Relaxed surfaces of Ni7Ge (Fm-3m)

Miller indices refer to the conventional cell with roughly a = 7.1 Å. A slab's termination, or an adsorbate's site, needn't be the most stable one. Unless it was free, the lattice is the bulk crystal's, which may come from another functional.

A (111) slab (3 Ge and 21 Ni atoms, net moment 9.5 μB), relaxed in RPBE with the first 12 atoms held:
24
Lattice="5.0658 0 0 -2.5329 4.3871 0 0 0 24.3205" pbc="T T F"
Ge 0 2.925 5.658
Ni 1.264 0.73 5.784
Ni 3.801 0.73 5.784
Ni 2.533 2.927 5.784
Ni 0 0 7.814
Ni -1.261 2.196 7.809
Ni 1.261 2.196 7.809
Ni 0 4.381 7.809
Ni 0 1.462 9.876
Ge 2.533 1.462 9.876
Ni -1.266 3.656 9.876
Ni 1.266 3.656 9.876
Ni 1.266 0.731 11.944
Ni 3.799 0.731 11.944
Ni 0 2.925 11.944
Ni 2.533 2.925 11.944
Ge 0 0 14.007
Ni 2.533 0.001 14.009
Ni 1.268 2.193 14.009
Ni 3.798 2.193 14.009
Ni 0 1.464 16.044
Ni 2.533 1.462 16.047
Ni -1.265 3.655 16.044
Ni 1.265 3.655 16.044

A (111) slab with O added as an adsorbate (9 Ge, 63 Ni and 1 O atoms, net moment 27.7 μB), relaxed in RPBE with the first 36 atoms held:
73
Lattice="0 8.7742 0 -7.5987 4.3871 0 0 0 24.3205" pbc="T T F"
Ge -5.066 2.925 5.658
Ge 0 2.925 5.658
Ge -2.533 7.312 5.658
Ni -1.264 0.73 5.784
Ni -2.533 2.927 5.784
Ni -6.334 5.117 5.784
Ni -3.797 5.117 5.784
Ni -1.268 5.117 5.784
Ni -5.066 7.314 5.784
Ni 0 7.314 5.784
Ni -6.33 9.504 5.784
Ni -3.801 9.504 5.784
Ni 0 0 7.814
Ni -3.804 2.196 7.809
Ni -1.261 2.196 7.809
Ni -5.066 4.381 7.809
Ni -2.533 4.387 7.814
Ni 0 4.381 7.809
Ni -6.337 6.584 7.809
Ni -3.794 6.584 7.809
Ni -1.271 6.584 7.809
Ni -5.066 8.774 7.814
Ni -2.533 8.768 7.809
Ni -6.327 10.971 7.809
Ge -2.533 1.462 9.876
Ni 0 1.462 9.876
Ni -6.332 3.656 9.876
Ni -3.799 3.656 9.876
Ni -1.266 3.656 9.876
Ge -5.066 5.849 9.876
Ni -2.533 5.849 9.876
Ge 0 5.849 9.876
Ni -6.332 8.043 9.876
Ni -3.799 8.043 9.876
Ni -1.266 8.043 9.876
Ni -5.066 10.237 9.876
Ni -1.265 0.733 11.941
Ni -5.063 2.926 11.937
Ni -2.531 2.928 11.946
Ni 0 2.926 11.946
Ni -6.329 5.119 11.938
Ni -3.796 5.118 11.946
Ni -1.266 5.119 11.946
Ni -5.063 7.312 11.941
Ni -2.532 7.311 11.946
Ni -6.332 9.509 11.948
Ni -3.797 9.508 11.938
Ni -7.595 11.697 11.948
Ni -3.8 2.194 13.997
Ni -1.272 2.219 14.026
Ge -7.597 4.392 13.989
Ni -5.065 4.386 13.997
Ge -2.519 4.395 14.031
Ni -6.326 6.58 13.998
Ni -3.78 6.563 14.026
Ni -1.263 6.58 14.014
Ni -7.598 8.778 14.014
Ge -5.06 8.773 13.989
Ni -2.53 8.78 13.998
Ni -6.341 10.963 14.03
Ni -2.526 1.47 16.037
Ni -3.832 3.637 16.026
Ni -6.322 3.671 16.032
Ni -7.576 5.863 16.033
Ni -5.056 5.851 16.037
Ni -6.266 8.017 16.021
Ni -3.776 8.055 16.033
Ni -1.256 8.113 16.021
Ni -5.047 10.237 16.032
Ni -1.247 3.637 16.141
Ni -2.54 5.875 16.141
Ni -7.552 10.264 16.152
O -1.243 5.132 17.24

A (111) slab with O added as an adsorbate (9 Ge, 63 Ni and 1 O atoms, net moment 28.3 μB), relaxed in RPBE with the first 36 atoms held:
73
Lattice="0 8.7742 0 -7.5987 4.3871 0 0 0 24.3205" pbc="T T F"
Ge -5.066 2.925 5.658
Ge 0 2.925 5.658
Ge -2.533 7.312 5.658
Ni -1.264 0.73 5.784
Ni -2.533 2.927 5.784
Ni -6.334 5.117 5.784
Ni -3.797 5.117 5.784
Ni -1.268 5.117 5.784
Ni -5.066 7.314 5.784
Ni 0 7.314 5.784
Ni -6.33 9.504 5.784
Ni -3.801 9.504 5.784
Ni 0 0 7.814
Ni -3.804 2.196 7.809
Ni -1.261 2.196 7.809
Ni -5.066 4.381 7.809
Ni -2.533 4.387 7.814
Ni 0 4.381 7.809
Ni -6.337 6.584 7.809
Ni -3.794 6.584 7.809
Ni -1.271 6.584 7.809
Ni -5.066 8.774 7.814
Ni -2.533 8.768 7.809
Ni -6.327 10.971 7.809
Ge -2.533 1.462 9.876
Ni 0 1.462 9.876
Ni -6.332 3.656 9.876
Ni -3.799 3.656 9.876
Ni -1.266 3.656 9.876
Ge -5.066 5.849 9.876
Ni -2.533 5.849 9.876
Ge 0 5.849 9.876
Ni -6.332 8.043 9.876
Ni -3.799 8.043 9.876
Ni -1.266 8.043 9.876
Ni -5.066 10.237 9.876
Ni -1.268 0.732 11.94
Ni -5.067 2.926 11.946
Ni -2.532 2.924 11.943
Ni 0 2.923 11.946
Ni -6.331 5.119 11.94
Ni -3.8 5.118 11.943
Ni -1.266 5.119 11.943
Ni -5.066 7.311 11.943
Ni -2.531 7.313 11.946
Ni 0 7.311 11.94
Ni -6.332 9.506 11.943
Ni -3.799 9.505 11.943
Ge 0 0 14.01
Ni -3.799 2.194 13.997
Ni -1.255 2.181 14.021
Ni -5.083 4.384 14.021
Ge -2.533 4.387 13.999
Ni 0 4.387 13.997
Ni -6.344 6.568 14.021
Ni -3.799 6.581 13.997
Ni -1.261 6.597 14.021
Ge -5.066 8.774 13.999
Ni -2.516 8.771 14.021
Ni -6.338 10.984 14.021
Ni -2.579 1.489 16.032
Ni -3.799 3.657 16.035
Ni -1.268 3.655 16.035
Ni -2.532 5.849 16.035
Ni 0 5.796 16.032
Ni -5.02 5.876 16.032
Ni -6.331 8.042 16.035
Ni -3.799 8.045 16.035
Ni -5.067 10.236 16.035
Ni 0 1.48 16.157
Ni -6.317 3.647 16.157
Ni -1.282 8.034 16.157
O 0 0 17.284

A (111) slab with O added as an adsorbate (9 Ge, 63 Ni and 1 O atoms, net moment 27.8 μB), relaxed in RPBE with the first 36 atoms held:
73
Lattice="0 8.7742 0 -7.5987 4.3871 0 0 0 24.3205" pbc="T T F"
Ge -5.066 2.925 5.658
Ge 0 2.925 5.658
Ge -2.533 7.312 5.658
Ni -1.264 0.73 5.784
Ni -2.533 2.927 5.784
Ni -6.334 5.117 5.784
Ni -3.797 5.117 5.784
Ni -1.268 5.117 5.784
Ni -5.066 7.314 5.784
Ni 0 7.314 5.784
Ni -6.33 9.504 5.784
Ni -3.801 9.504 5.784
Ni 0 0 7.814
Ni -3.804 2.196 7.809
Ni -1.261 2.196 7.809
Ni -5.066 4.381 7.809
Ni -2.533 4.387 7.814
Ni 0 4.381 7.809
Ni -6.337 6.584 7.809
Ni -3.794 6.584 7.809
Ni -1.271 6.584 7.809
Ni -5.066 8.774 7.814
Ni -2.533 8.768 7.809
Ni -6.327 10.971 7.809
Ge -2.533 1.462 9.876
Ni 0 1.462 9.876
Ni -6.332 3.656 9.876
Ni -3.799 3.656 9.876
Ni -1.266 3.656 9.876
Ge -5.066 5.849 9.876
Ni -2.533 5.849 9.876
Ge 0 5.849 9.876
Ni -6.332 8.043 9.876
Ni -3.799 8.043 9.876
Ni -1.266 8.043 9.876
Ni -5.066 10.237 9.876
Ni -1.266 0.731 11.942
Ni -5.068 2.926 11.946
Ni -2.531 2.924 11.943
Ni -6.329 5.119 11.943
Ni -3.799 5.119 11.945
Ni -1.271 5.116 11.946
Ni -7.596 7.312 11.94
Ni -5.066 7.317 11.946
Ni -2.532 7.31 11.94
Ni -6.333 9.505 11.945
Ni -3.798 9.504 11.943
Ni -7.598 11.696 11.943
Ni -3.799 2.193 13.987
Ni -1.27 2.184 14.011
Ge -7.596 4.385 13.987
Ni -5.046 4.387 14.02
Ge -2.549 4.37 14.022
Ni -0.009 4.388 13.997
Ni -6.332 6.583 14.004
Ni -3.804 6.588 13.997
Ni -1.268 6.579 14.004
Ge -5.059 8.797 14.022
Ni -2.526 8.782 14.011
Ni -6.322 10.95 14.02
Ni -0.006 1.472 16.032
Ni -6.388 3.688 16.013
Ni -1.23 3.681 16.027
Ni -2.548 5.846 16.029
Ni -5.084 5.865 16.039
Ni -0.022 5.857 16.039
Ni -3.803 7.999 16.027
Ni -1.278 8.043 16.032
Ni -6.337 8.058 16.029
Ni -2.517 1.453 16.144
Ni -3.837 3.688 16.162
Ni -5.112 10.253 16.162
O -3.798 2.193 17.253

A (111) slab with H added as an adsorbate (9 Ge, 1 H and 63 Ni atoms, net moment 27.9 μB), relaxed in RPBE with the first 36 atoms held:
73
Lattice="0 8.7742 0 -7.5987 4.3871 0 0 0 24.3205" pbc="T T F"
Ni -2.533 1.462 5.773
Ni 0 1.464 5.776
Ni -6.331 3.655 5.776
Ni -3.8 3.655 5.776
Ni -1.265 3.655 5.776
Ni -5.066 5.849 5.773
Ni 0 5.849 5.773
Ni -2.533 5.851 5.776
Ni -6.333 8.042 5.776
Ni -3.798 8.042 5.776
Ni -1.268 8.042 5.776
Ni -5.066 10.238 5.776
Ge 0 0 7.813
Ni -3.798 2.193 7.812
Ni -1.268 2.193 7.812
Ni -5.066 4.388 7.812
Ge -2.533 4.387 7.813
Ni 0 4.388 7.812
Ni -6.331 6.58 7.812
Ni -3.801 6.58 7.812
Ni -1.265 6.58 7.812
Ge -5.066 8.774 7.813
Ni -2.533 8.776 7.812
Ni -6.333 10.967 7.812
Ni -1.266 0.731 9.876
Ni -5.066 2.925 9.876
Ni -2.533 2.925 9.876
Ni 0 2.925 9.876
Ni -6.332 5.118 9.876
Ni -3.799 5.118 9.876
Ni -1.266 5.118 9.876
Ni -5.066 7.312 9.876
Ni -2.533 7.312 9.876
Ni 0 7.312 9.876
Ni -6.332 9.505 9.876
Ni -3.799 9.505 9.876
Ge -2.532 1.462 11.94
Ni 0 1.464 11.949
Ni -6.33 3.655 11.949
Ni -3.801 3.655 11.943
Ni -1.265 3.654 11.943
Ge -5.067 5.849 11.94
Ni -2.532 5.851 11.943
Ge 0 5.851 11.94
Ni -6.334 8.042 11.943
Ni -3.797 8.043 11.943
Ni -1.268 8.042 11.949
Ni -5.066 10.238 11.943
Ni 0 0 14.001
Ni -3.801 2.195 14.002
Ni -1.263 2.192 14.017
Ni -5.069 4.385 14.017
Ni -2.533 4.387 14.002
Ni 0 4.385 14.002
Ni -6.335 6.579 14.017
Ni -3.798 6.582 14.002
Ni -1.267 6.584 14.017
Ni -5.066 8.774 14.002
Ni -2.53 8.772 14.017
Ni -6.332 10.971 14.017
Ni -2.534 2.925 16.031
Ni -3.799 5.119 16.031
Ni -1.266 5.117 16.031
Ni -5.065 7.312 16.031
Ni -6.332 9.505 16.031
Ni -3.8 9.506 16.031
Ni -1.26 0.728 16.094
Ge -5.053 2.918 16.14
Ge 0 2.939 16.14
Ni -6.339 5.115 16.094
Ge -2.545 7.305 16.14
Ni 0 7.319 16.094
H 0 0 16.993

A (111) slab with H added as an adsorbate (9 Ge, 1 H and 63 Ni atoms, net moment 27.8 μB), relaxed in RPBE with the first 36 atoms held:
73
Lattice="0 8.7742 0 -7.5987 4.3871 0 0 0 24.3205" pbc="T T F"
Ge -5.066 2.925 5.658
Ge 0 2.925 5.658
Ge -2.533 7.312 5.658
Ni -1.264 0.73 5.784
Ni -2.533 2.927 5.784
Ni -6.334 5.117 5.784
Ni -3.797 5.117 5.784
Ni -1.268 5.117 5.784
Ni -5.066 7.314 5.784
Ni 0 7.314 5.784
Ni -6.33 9.504 5.784
Ni -3.801 9.504 5.784
Ni 0 0 7.814
Ni -3.804 2.196 7.809
Ni -1.261 2.196 7.809
Ni -5.066 4.381 7.809
Ni -2.533 4.387 7.814
Ni 0 4.381 7.809
Ni -6.337 6.584 7.809
Ni -3.794 6.584 7.809
Ni -1.271 6.584 7.809
Ni -5.066 8.774 7.814
Ni -2.533 8.768 7.809
Ni -6.327 10.971 7.809
Ge -2.533 1.462 9.876
Ni 0 1.462 9.876
Ni -6.332 3.656 9.876
Ni -3.799 3.656 9.876
Ni -1.266 3.656 9.876
Ge -5.066 5.849 9.876
Ni -2.533 5.849 9.876
Ge 0 5.849 9.876
Ni -6.332 8.043 9.876
Ni -3.799 8.043 9.876
Ni -1.266 8.043 9.876
Ni -5.066 10.237 9.876
Ni -1.265 0.731 11.946
Ni -5.066 2.925 11.944
Ni -2.533 2.924 11.943
Ni 0 2.925 11.944
Ni -6.333 5.118 11.946
Ni -3.8 5.119 11.943
Ni -1.266 5.118 11.943
Ni -5.066 7.312 11.943
Ni -2.533 7.312 11.944
Ni 0 7.313 11.946
Ni -6.333 9.505 11.943
Ni -3.799 9.506 11.943
Ge 0 0 14.024
Ni -3.796 2.191 14.007
Ni -1.263 2.189 14.01
Ni -5.071 4.386 14.01
Ge -2.533 4.387 14
Ni 0 4.391 14.007
Ni -6.336 6.576 14.01
Ni -3.803 6.579 14.007
Ni -1.265 6.586 14.01
Ge -5.066 8.774 14
Ni -2.527 8.773 14.01
Ni -6.334 10.973 14.01
Ni -2.552 1.473 16.044
Ni -3.803 3.656 16.035
Ni -1.265 3.653 16.035
Ni 0 5.827 16.044
Ni -5.047 5.861 16.044
Ni -2.531 5.852 16.035
Ni -6.334 8.04 16.035
Ni -3.796 8.043 16.035
Ni -5.068 10.24 16.035
Ni 0 1.457 16.086
Ni -6.337 3.658 16.086
Ni -1.262 8.045 16.086
H 0 0 17.013

A (111) slab with H added as an adsorbate (9 Ge, 1 H and 63 Ni atoms, net moment 27.7 μB), relaxed in RPBE with the first 36 atoms held:
73
Lattice="0 8.7742 0 -7.5987 4.3871 0 0 0 24.3205" pbc="T T F"
Ge -5.066 2.925 5.658
Ge 0 2.925 5.658
Ge -2.533 7.312 5.658
Ni -1.264 0.73 5.784
Ni -2.533 2.927 5.784
Ni -6.334 5.117 5.784
Ni -3.797 5.117 5.784
Ni -1.268 5.117 5.784
Ni -5.066 7.314 5.784
Ni 0 7.314 5.784
Ni -6.33 9.504 5.784
Ni -3.801 9.504 5.784
Ni 0 0 7.814
Ni -3.804 2.196 7.809
Ni -1.261 2.196 7.809
Ni -5.066 4.381 7.809
Ni -2.533 4.387 7.814
Ni 0 4.381 7.809
Ni -6.337 6.584 7.809
Ni -3.794 6.584 7.809
Ni -1.271 6.584 7.809
Ni -5.066 8.774 7.814
Ni -2.533 8.768 7.809
Ni -6.327 10.971 7.809
Ge -2.533 1.462 9.876
Ni 0 1.462 9.876
Ni -6.332 3.656 9.876
Ni -3.799 3.656 9.876
Ni -1.266 3.656 9.876
Ge -5.066 5.849 9.876
Ni -2.533 5.849 9.876
Ge 0 5.849 9.876
Ni -6.332 8.043 9.876
Ni -3.799 8.043 9.876
Ni -1.266 8.043 9.876
Ni -5.066 10.237 9.876
Ni -2.534 2.926 11.948
Ni -0.001 2.924 11.942
Ni -6.331 5.117 11.943
Ni -3.799 5.116 11.948
Ni -1.268 5.117 11.946
Ni -5.067 7.31 11.942
Ni -2.534 7.312 11.942
Ni -6.332 9.506 11.942
Ni -3.8 9.507 11.943
Ni -1.268 9.505 11.942
Ni -7.598 11.699 11.942
Ni -5.067 11.698 11.943
Ge -0.002 0.001 14
Ni -1.271 2.2 14.013
Ni -5.067 4.385 14.008
Ge -2.527 4.391 14.023
Ni -6.331 6.578 14.006
Ni -3.796 6.574 14.013
Ni -1.267 6.583 14.002
Ni -7.597 8.773 14.002
Ge -5.066 8.772 14
Ni -2.535 8.776 14.006
Ni -6.345 10.96 14.019
Ni -3.802 10.968 14.008
Ni 0 1.465 16.037
Ni -3.821 3.643 16.047
Ni -5.068 5.846 16.044
Ni -6.316 8.032 16.033
Ni -3.797 8.042 16.037
Ni -1.268 8.063 16.033
Ni -5.068 10.233 16.039
Ni -2.537 10.236 16.044
Ni -6.336 12.43 16.039
Ni -1.268 3.65 16.074
Ni -2.539 5.851 16.074
Ni -7.594 10.239 16.078
H -1.286 5.107 16.974

A (111) slab with S added as an adsorbate (9 Ge, 63 Ni and 1 S atoms, net moment 27.4 μB), relaxed in RPBE with the first 36 atoms held:
73
Lattice="0 8.7742 0 -7.5987 4.3871 0 0 0 24.3205" pbc="T T F"
Ge -5.066 2.925 5.658
Ge 0 2.925 5.658
Ge -2.533 7.312 5.658
Ni -1.264 0.73 5.784
Ni -2.533 2.927 5.784
Ni -6.334 5.117 5.784
Ni -3.797 5.117 5.784
Ni -1.268 5.117 5.784
Ni -5.066 7.314 5.784
Ni 0 7.314 5.784
Ni -6.33 9.504 5.784
Ni -3.801 9.504 5.784
Ni 0 0 7.814
Ni -3.804 2.196 7.809
Ni -1.261 2.196 7.809
Ni -5.066 4.381 7.809
Ni -2.533 4.387 7.814
Ni 0 4.381 7.809
Ni -6.337 6.584 7.809
Ni -3.794 6.584 7.809
Ni -1.271 6.584 7.809
Ni -5.066 8.774 7.814
Ni -2.533 8.768 7.809
Ni -6.327 10.971 7.809
Ge -2.533 1.462 9.876
Ni 0 1.462 9.876
Ni -6.332 3.656 9.876
Ni -3.799 3.656 9.876
Ni -1.266 3.656 9.876
Ge -5.066 5.849 9.876
Ni -2.533 5.849 9.876
Ge 0 5.849 9.876
Ni -6.332 8.043 9.876
Ni -3.799 8.043 9.876
Ni -1.266 8.043 9.876
Ni -5.066 10.237 9.876
Ni -5.065 2.924 11.945
Ni -2.533 2.925 11.947
Ni -0.001 2.924 11.945
Ni -6.335 5.118 11.937
Ni -3.798 5.116 11.947
Ni -1.268 5.116 11.947
Ni -5.064 7.309 11.943
Ni -2.533 7.304 11.934
Ni -0.002 7.309 11.943
Ni -6.329 9.506 11.937
Ni -3.796 9.502 11.946
Ni -1.27 9.502 11.946
Ni -3.794 2.191 14.014
Ni -1.272 2.191 14.014
Ge -7.597 4.387 13.997
Ni -5.049 4.384 14.01
Ge -2.533 4.367 14.04
Ni -0.017 4.384 14.01
Ni -6.334 6.573 14.004
Ni -3.796 6.578 14.003
Ni -1.27 6.578 14.003
Ge -5.067 8.774 13.997
Ni -2.533 8.779 14.017
Ni -6.33 10.96 14.004
Ni -7.564 5.821 16.043
Ni -5.075 5.848 16.038
Ni -2.533 5.862 16.047
Ni -6.321 8.031 16.03
Ni -3.803 8.018 16.032
Ni -1.263 8.018 16.032
Ni -7.589 10.235 16.038
Ni -5.1 10.208 16.043
Ni -6.344 12.418 16.03
Ni -3.854 3.659 16.112
Ni -1.212 3.659 16.112
Ni -2.533 10.166 16.124
S -2.533 2.921 17.65

A (111) slab with S added as an adsorbate (9 Ge, 63 Ni and 1 S atoms, net moment 27.8 μB), relaxed in RPBE with the first 36 atoms held:
73
Lattice="0 8.7742 0 -7.5987 4.3871 0 0 0 24.3205" pbc="T T F"
Ge -5.066 2.925 5.658
Ge 0 2.925 5.658
Ge -2.533 7.312 5.658
Ni -1.264 0.73 5.784
Ni -2.533 2.927 5.784
Ni -6.334 5.117 5.784
Ni -3.797 5.117 5.784
Ni -1.268 5.117 5.784
Ni -5.066 7.314 5.784
Ni 0 7.314 5.784
Ni -6.33 9.504 5.784
Ni -3.801 9.504 5.784
Ni 0 0 7.814
Ni -3.804 2.196 7.809
Ni -1.261 2.196 7.809
Ni -5.066 4.381 7.809
Ni -2.533 4.387 7.814
Ni 0 4.381 7.809
Ni -6.337 6.584 7.809
Ni -3.794 6.584 7.809
Ni -1.271 6.584 7.809
Ni -5.066 8.774 7.814
Ni -2.533 8.768 7.809
Ni -6.327 10.971 7.809
Ge -2.533 1.462 9.876
Ni 0 1.462 9.876
Ni -6.332 3.656 9.876
Ni -3.799 3.656 9.876
Ni -1.266 3.656 9.876
Ge -5.066 5.849 9.876
Ni -2.533 5.849 9.876
Ge 0 5.849 9.876
Ni -6.332 8.043 9.876
Ni -3.799 8.043 9.876
Ni -1.266 8.043 9.876
Ni -5.066 10.237 9.876
Ni -1.265 0.73 11.947
Ni -5.066 2.925 11.947
Ni -2.535 2.925 11.941
Ni 0 2.924 11.947
Ni -6.334 5.117 11.947
Ni -3.798 5.12 11.941
Ni -1.265 5.116 11.941
Ni -5.064 7.312 11.941
Ni -2.532 7.312 11.947
Ni 0 7.314 11.947
Ni -6.333 9.503 11.941
Ni -3.8 9.507 11.941
Ni -3.793 2.19 14.006
Ni -1.257 2.186 14.013
Ni -5.077 4.383 14.013
Ge -2.533 4.387 13.999
Ni 0 4.394 14.006
Ni -6.342 6.573 14.013
Ni -3.805 6.577 14.006
Ni -1.264 6.593 14.013
Ge -5.066 8.774 13.999
Ni -2.521 8.77 14.013
Ni -6.334 10.98 14.013
Ge 0 0 14.056
Ni -2.56 1.478 16.044
Ni -3.789 3.652 16.038
Ni -1.268 3.667 16.038
Ni -2.542 5.842 16.038
Ni 0 5.818 16.044
Ni -5.039 5.865 16.044
Ni -3.81 8.039 16.038
Ni -6.331 8.054 16.038
Ni -5.057 10.229 16.038
Ni 0 1.507 16.133
Ni -6.293 3.633 16.133
Ni -1.305 8.021 16.133
S 0 0 17.689

A (111) slab with S added as an adsorbate (9 Ge, 63 Ni and 1 S atoms, net moment 27.2 μB), relaxed in RPBE with the first 36 atoms held:
73
Lattice="0 8.7742 0 -7.5987 4.3871 0 0 0 24.3205" pbc="T T F"
Ge -5.066 2.925 5.658
Ge 0 2.925 5.658
Ge -2.533 7.312 5.658
Ni -1.264 0.73 5.784
Ni -2.533 2.927 5.784
Ni -6.334 5.117 5.784
Ni -3.797 5.117 5.784
Ni -1.268 5.117 5.784
Ni -5.066 7.314 5.784
Ni 0 7.314 5.784
Ni -6.33 9.504 5.784
Ni -3.801 9.504 5.784
Ni 0 0 7.814
Ni -3.804 2.196 7.809
Ni -1.261 2.196 7.809
Ni -5.066 4.381 7.809
Ni -2.533 4.387 7.814
Ni 0 4.381 7.809
Ni -6.337 6.584 7.809
Ni -3.794 6.584 7.809
Ni -1.271 6.584 7.809
Ni -5.066 8.774 7.814
Ni -2.533 8.768 7.809
Ni -6.327 10.971 7.809
Ge -2.533 1.462 9.876
Ni 0 1.462 9.876
Ni -6.332 3.656 9.876
Ni -3.799 3.656 9.876
Ni -1.266 3.656 9.876
Ge -5.066 5.849 9.876
Ni -2.533 5.849 9.876
Ge 0 5.849 9.876
Ni -6.332 8.043 9.876
Ni -3.799 8.043 9.876
Ni -1.266 8.043 9.876
Ni -5.066 10.237 9.876
Ni -1.264 0.73 11.941
Ni -5.067 2.926 11.947
Ni -2.531 2.923 11.946
Ni -6.33 5.121 11.939
Ni -3.798 5.12 11.947
Ni -1.27 5.114 11.948
Ni -7.593 7.312 11.938
Ni -5.064 7.317 11.948
Ni -2.53 7.307 11.938
Ni -0.001 7.308 11.939
Ni -6.333 9.503 11.947
Ni -3.797 9.505 11.946
Ni -3.795 2.191 14.004
Ni -1.26 2.178 14.004
Ge -7.581 4.377 13.992
Ni -5.046 4.389 14.012
Ge -2.544 4.368 14.024
Ni -0.01 4.382 14.006
Ni -6.327 6.582 14.004
Ni -3.799 6.592 14.006
Ni -1.265 6.575 14.004
Ge -5.055 8.794 14.024
Ni -2.516 8.776 14.004
Ni -6.324 10.949 14.012
Ni -6.361 3.673 16.029
Ni -1.245 3.663 16.04
Ni -7.584 5.849 16.028
Ni -0.021 5.847 16.041
Ni -5.074 5.869 16.041
Ni -2.538 5.857 16.033
Ni -6.341 8.044 16.033
Ni -3.794 8.021 16.04
Ni -1.259 8.031 16.028
Ni -2.488 1.437 16.105
Ni -3.83 3.702 16.138
Ni -5.121 10.24 16.138
S -3.762 2.172 17.662
